Relaxed point defects in CuHg2BS4 (I-4)

Each is one defect in a periodic cell, named by the atoms that it adds and removes. Nearby atoms may have rearranged, and its site needn't be the most stable one. Unless it was free, the lattice is the bulk crystal's, which may come from another functional.

One S vacancy (B8Cu8Hg16S31), relaxed in r2SCAN:
63
Lattice="-10.9901 0 0 5.4951 5.4951 10.1881 0 21.9803 20.3763" pbc="T T T"
S -7.012 0.956 1.37
S -1.535 0.983 1.414
Hg -0.036 2.78 2.582
Hg -5.477 2.664 2.656
Hg -5.539 5.515 5.136
S 1.18 3.785 6.44
S -4.282 3.739 6.499
Hg -2.846 5.582 7.603
B -5.493 8.264 7.688
Hg 2.743 5.529 7.807
S -1.028 9.507 8.822
S -4.532 7.049 8.863
S 0.984 7.112 8.861
Hg -8.055 8.314 10.107
Cu 0.045 5.503 10.167
Cu -5.549 10.959 10.19
Hg -2.777 8.249 10.284
Cu -0.025 10.671 10.438
S -3.962 10.056 11.609
S -7.036 11.953 11.625
S -1.463 11.988 11.586
S 1.631 9.893 11.683
B -2.708 11.016 12.748
B 2.781 10.979 12.811
S -1.75 9.776 13.893
S 1.759 12.185 13.934
S -3.645 12.3 13.881
S 3.735 9.773 14.012
Hg -5.447 11.156 15.137
Cu 2.752 13.716 15.303
Cu -2.738 13.849 15.396
Hg -0.199 16.506 15.556
S -1.219 12.76 16.718
S 4.314 12.774 16.701
S 1.217 14.7 16.667
S -4.253 14.853 16.818
B -5.494 13.787 17.858
Hg 2.617 16.5 17.903
Hg -3.733 16.854 18.474
S -0.996 15.049 18.861
S 0.921 18.065 19.023
S -1.07 20.404 19.059
Hg -3.07 18.857 20.119
Hg -8.213 19.177 20.336
Cu -0.049 21.941 20.382
S -3.885 20.917 21.645
S 1.57 20.981 21.726
Hg -0.029 19.254 22.761
Hg -5.415 19.314 22.944
B -2.752 21.946 22.901
B -8.22 21.965 22.911
S -1.778 20.734 24.072
S 3.757 20.771 24.083
S -3.794 23.057 24.116
S 1.781 23.196 24.052
Hg 0.06 21.88 25.34
Cu -2.835 24.635 25.45
Cu -8.243 24.722 25.461
S -1.202 23.721 26.838
S 4.176 23.794 26.971
B -0.305 25.095 27.642
B 5.433 24.781 28.014
S -0.96 25.941 29.128

P in place of one S atom (B6Cu6Hg12PS23, charge +1), loosely relaxed in r2SCAN:
48
Lattice="2.7475 -8.2426 -5.0941 2.7475 8.2426 -5.0941 8.2426 -2.7475 5.0941" pbc="T T T"
Cu 5.501 0.082 -10.066
S 7.088 -0.911 -8.781
Hg 5.189 -2.67 -7.726
Hg 5.461 2.744 -7.648
B 7.908 -0.273 -7.278
S 9.316 -1.153 -6.536
S 3.679 -1.146 -6.409
S 7.216 1.157 -6.394
S 3.75 4.272 -6.381
Hg 5.474 -5.261 -5.405
Cu 8.325 -2.691 -5.132
Cu 8.307 2.65 -5.022
Hg 5.512 5.502 -5.034
Hg 10.886 0.115 -4.934
Hg 5.406 -0.029 -4.828
S 4.275 -3.851 -3.711
S 9.827 -3.621 -3.706
S 6.723 -1.872 -3.73
S 12.185 -1.705 -3.66
S 6.704 3.653 -3.706
S 4.176 1.816 -3.641
S 9.687 1.728 -3.47
Hg 8.404 -5.471 -2.61
B 5.524 -2.88 -2.596
B 10.97 -2.667 -2.497
Hg 2.709 -0.076 -2.504
B 5.358 2.878 -2.541
B 11.008 2.723 -2.438
Hg 7.953 0.001 -2.188
S 4.463 4.279 -1.597
S 6.496 -4.153 -1.463
S 9.941 -7.099 -1.39
S 4.573 -1.675 -1.429
S 0.983 1.537 -1.371
S 9.968 -1.502 -1.346
S 10.114 4.011 -1.31
P 6.236 1.816 -1.109
Cu 6.007 -0.318 -0.378
Hg 8.224 2.882 -0.158
Hg 8.311 -2.95 -0.091
Cu 10.988 -5.594 -0.006
Cu 10.93 0.011 0.03
S 4.78 1.426 0.395
S 9.34 0.964 1.344
S 9.478 -4.616 1.441
S 7.084 -1.157 1.403
Hg 5.534 -2.876 2.427
B 8.213 -0.043 2.547

P in place of one S atom (B6Cu6Hg12PS23, atomic moments summing to 0.8 μB), loosely relaxed in r2SCAN:
48
Lattice="2.7475 -8.2426 -5.0941 2.7475 8.2426 -5.0941 8.2426 -2.7475 5.0941" pbc="T T T"
Cu 5.523 -0.008 -10.158
S 7.034 -1.001 -8.777
Hg 5.43 -2.725 -7.691
B 8.236 0 -7.607
S 3.715 -1.178 -6.465
S 9.228 -1.221 -6.469
S 7.263 1.196 -6.46
S 3.724 4.316 -6.496
Hg 5.538 -5.499 -5.121
Cu 8.271 -2.811 -5.102
Cu 2.753 -2.749 -5.073
Hg 5.53 -0.056 -5.056
Hg 10.967 0.024 -5.063
S 4.27 1.788 -3.791
S 6.707 -7.265 -3.668
S 4.264 -3.764 -3.704
S 9.828 -3.721 -3.704
S 6.712 -1.85 -3.739
S 12.218 -1.758 -3.704
S 9.805 1.807 -3.707
S 6.721 3.711 -3.699
Hg 2.74 -5.505 -2.57
Hg 8.295 -5.467 -2.568
B 5.5 -2.764 -2.574
Hg 2.738 0.068 -2.64
B 5.462 2.735 -2.583
B 10.993 -2.717 -2.537
Hg 8.263 5.503 -2.511
Hg 8.133 0.064 -2.369
S 10.009 -7.021 -1.381
S 6.471 -3.973 -1.403
S 4.515 -1.535 -1.427
S 9.993 -1.482 -1.438
S 0.976 1.547 -1.384
P 6.432 1.494 -1.384
S 4.5 3.968 -1.436
S 10.033 3.986 -1.381
Hg 8.123 2.722 -0.164
Hg 8.255 -2.732 -0.062
Cu 5.51 -5.493 0.016
Hg 2.752 -2.747 -0.013
Cu 5.481 -0.007 0.003
Cu 10.952 0.036 -0.018
S 9.475 -4.469 1.378
S 7.058 -0.972 1.387
S 9.443 1.018 1.389
B 8.26 -5.45 2.531
B 8.26 0.035 2.56

P in place of one S atom (B12Cu12Hg24PS47, charge -1), relaxed in r2SCAN:
96
Lattice="-8.2426 -8.2426 -5.0941 -8.2426 8.2426 5.0941 -5.4951 5.4951 -10.1881" pbc="T T T"
Hg -13.747 -0.003 -12.729
S -11.981 -1.54 -11.573
S -15.507 1.548 -11.579
S -10.018 1.531 -11.589
Cu -11.007 -0.001 -10.189
Hg -8.268 2.731 -10.18
Hg -13.722 2.759 -10.202
Cu -10.989 5.501 -10.182
Hg -13.691 -2.789 -10.118
S -14.965 -0.969 -8.854
S -9.441 -0.934 -8.802
S -12.539 0.985 -8.821
S -7.001 1.001 -8.804
S -20.443 4.522 -8.802
S -14.957 4.526 -8.812
S -9.459 4.514 -8.795
S -18.038 6.486 -8.797
S -12.535 6.471 -8.802
S -7.038 6.475 -8.812
B -13.748 -0.014 -7.678
B -8.227 0.021 -7.663
Hg -10.997 8.242 -7.653
Hg -10.975 2.707 -7.628
Hg -16.486 2.751 -7.631
Hg -5.498 2.767 -7.643
B -19.24 5.5 -7.638
B -13.746 5.491 -7.644
B -8.243 5.494 -7.642
Hg -16.474 8.23 -7.627
Hg -11.123 -2.665 -7.433
S -9.233 -4.261 -6.528
S -7.265 -1.209 -6.492
S -14.727 1.209 -6.506
S -9.178 1.223 -6.468
S -18.254 4.289 -6.483
S -12.765 4.269 -6.495
S -7.254 4.306 -6.474
S -14.718 6.687 -6.47
S -9.232 6.699 -6.49
S -12.766 9.774 -6.471
P -12.857 -1.249 -6.441
Hg -11.127 -0.008 -5.317
Hg -10.977 -5.466 -5.119
Cu -8.275 -2.73 -5.093
Hg -16.464 -0.013 -5.096
Hg -5.491 0.003 -5.119
Cu -19.211 2.742 -5.105
Cu -13.748 2.738 -5.101
Cu -8.223 2.772 -5.085
Hg -10.995 5.472 -5.105
Cu -13.733 8.231 -5.094
Cu -8.258 8.252 -5.126
Hg -10.991 10.989 -5.103
Hg -16.528 5.519 -5.035
S -12.216 -3.731 -3.702
S -6.722 -3.714 -3.711
S -4.288 -1.765 -3.709
S -9.821 -1.749 -3.728
S -6.738 1.723 -3.7
S -17.693 1.759 -3.714
S -12.179 1.798 -3.708
S -4.299 3.647 -3.717
S -15.278 3.718 -3.724
S -9.776 3.735 -3.693
S -12.195 7.251 -3.712
S -9.781 9.219 -3.717
B -10.991 -2.742 -2.554
Hg -13.698 0.026 -2.598
Hg -8.31 -0.027 -2.62
B -16.49 2.749 -2.558
B -5.511 2.705 -2.562
Hg -8.204 5.503 -2.566
B -10.985 8.234 -2.557
B -5.502 -2.743 -2.549
Hg -2.748 0 -2.535
B -11.007 2.768 -2.532
Hg -13.748 5.49 -2.539
S -11.973 -1.539 -1.386
S -6.471 -1.521 -1.404
S -15.51 1.537 -1.403
S -10.041 1.542 -1.383
S -4.518 1.524 -1.379
S -6.489 3.916 -1.39
S -11.976 3.981 -1.368
S -9.998 7.026 -1.397
S -11.957 9.446 -1.402
Cu -16.475 0.004 -0.008
Cu -11.019 0.015 0.005
Hg -8.264 2.731 -0.013
Hg -13.761 2.755 -0.007
Cu -10.977 5.511 0.009
Cu -5.552 5.508 0.002
S -9.454 4.515 1.399
S -7.045 6.469 1.426
B -8.26 5.495 2.571
S -9.236 6.7 3.73

One Cu vacancy (B8Cu7Hg16S32), relaxed in r2SCAN:
63
Lattice="-10.9901 0 0 5.4951 5.4951 10.1881 0 21.9803 20.3763" pbc="T T T"
Cu -5.495 0 0
S -1.527 0.858 1.371
S -7.011 0.997 1.405
Hg -0.027 2.634 2.45
Cu -2.722 2.753 5.083
Cu 2.741 2.773 5.11
Hg -5.495 5.495 5.131
S -4.283 3.702 6.464
S 1.223 3.761 6.51
B 0.002 8.221 7.647
Hg -2.856 5.525 7.739
Hg 2.856 5.465 7.739
S -4.637 7.021 8.822
S 1.013 7.018 8.8
S -0.981 9.418 8.833
S -6.492 9.473 8.789
Hg -2.826 8.16 10.135
Hg 2.825 8.165 10.25
Cu -5.495 10.99 10.194
Cu 0 10.99 10.191
S 1.571 10.01 11.549
S -1.571 11.971 11.549
S -3.973 9.976 11.581
S -7.018 12.004 11.581
Hg 0.003 8.283 12.711
B -8.221 10.992 12.733
B -2.769 10.988 12.733
Hg -0.003 13.697 12.711
S -1.769 9.791 13.896
S 3.76 9.766 13.869
S -3.76 12.214 13.869
S 1.769 12.189 13.896
Hg -5.495 10.99 15.28
Cu -2.773 13.732 15.271
Cu 2.754 13.713 15.299
Hg 0 16.485 15.29
S 4.272 12.724 16.698
S -1.212 12.784 16.653
S -4.296 14.716 16.674
S 1.234 14.741 16.668
B 0.024 13.759 17.815
B -0.024 19.211 17.815
Hg -2.788 16.488 17.869
Hg 2.788 16.483 17.869
S 0.997 18.002 18.977
S -4.514 18.057 19.021
S -6.508 20.457 18.989
S -0.858 20.455 19.01
Hg -2.669 19.316 20.323
Hg 2.67 19.31 20.438
S 1.527 21.122 21.747
S -3.979 20.984 21.782
Hg 0.027 19.346 22.826
B -2.77 22.004 22.943
B 2.77 21.956 22.943
S 3.753 20.747 24.091
S -1.794 20.77 24.106
S -3.753 23.214 24.091
S 1.794 23.191 24.106
Hg 0 21.98 25.443
S -1.199 23.75 26.862
S 4.261 23.724 26.856
B -0.002 24.749 28.023
